Relaxed surfaces of ScSBr (R3m)

Miller indices refer to the conventional cell with roughly a = 3.8 Å, c = 17.5 Å. A slab's termination, or an adsorbate's site, needn't be the most stable one. Unless it was free, the lattice is the bulk crystal's, which may come from another functional.

A (0001) slab (3 Br, 3 S and 3 Sc atoms), relaxed in r2SCAN+rVV10 with the first 3 atoms held:
9
Lattice="3.7637 0 0 -1.8819 3.2595 0 0 0 30.1581" pbc="T T F"
S 0 2.173 13.604
Sc 1.882 1.086 14.806
Br 0 0 16.554
S 0 0 7.429
Sc 0 2.173 8.615
Br 1.882 1.086 10.384
S 1.882 1.086 19.778
Sc 0 0 20.963
Br 0 2.173 22.733

A (1 0 -1 10) slab (10 Br, 10 S and 10 Sc atoms), relaxed in r2SCAN+rVV10 with the first 14 atoms held:
30
Lattice="3.7637 0 0 0 12.4868 0 0 0 30.8537" pbc="T T F"
S 0 9.271 12.159
Br 1.882 2.965 12.269
Sc 0 1.158 13.254
S 1.882 12.107 13.765
Br 0 5.801 13.876
Sc 1.882 3.994 14.861
S 0 2.456 15.372
Br 1.882 8.637 15.482
Sc 0 6.83 16.467
S 1.882 5.293 16.978
Br 0 11.473 17.089
Sc 1.882 9.667 18.074
S 0 8.129 18.584
Br 1.882 1.823 18.695
Br 0 6.812 7.526
Sc 1.882 4.954 8.684
S 0 3.506 8.878
Br 1.882 9.75 9.059
Sc 0 7.897 10.047
Br 0 0.14 10.675
S 1.882 6.448 10.708
Sc 1.882 10.787 11.619
Sc 0 12.471 19.656
Br 0 4.663 20.097
S 1.882 10.974 20.211
Sc 1.882 2.82 21.225
S 0 1.35 21.791
Br 1.882 7.681 22.241
Sc 0 5.785 22.422
S 1.882 4.362 23.221

A (10-17) slab (8 Br, 8 S and 8 Sc atoms), relaxed in r2SCAN+rVV10 with the first 9 atoms held:
24
Lattice="3.7637 0 0 -1.8819 9.7834 0 0 0 30.1786" pbc="T T F"
Sc 0 2.202 12.226
S 1.882 0.601 12.477
Br 0 6.68 13.601
Sc 1.882 4.736 14.276
S 0 3.135 14.527
Br 1.882 9.214 15.651
Sc 0 7.27 16.326
S 1.882 5.669 16.578
Br 1.882 1.964 17.702
Br 0 8.754 7.496
S 0 5.269 8.317
Sc 1.882 6.728 8.342
Br 0 1.631 9.53
Sc 0 9.415 10.146
S 1.882 7.876 10.578
Br 1.882 4.182 11.602
Sc 1.882 9.771 18.334
S 0 8.212 18.671
Br 0 4.538 19.551
Sc 1.882 2.526 20.352
S 0 0.99 20.678
Sc 0 5.252 22.026
Br 1.882 7.157 22.17
S 1.882 3.72 22.582
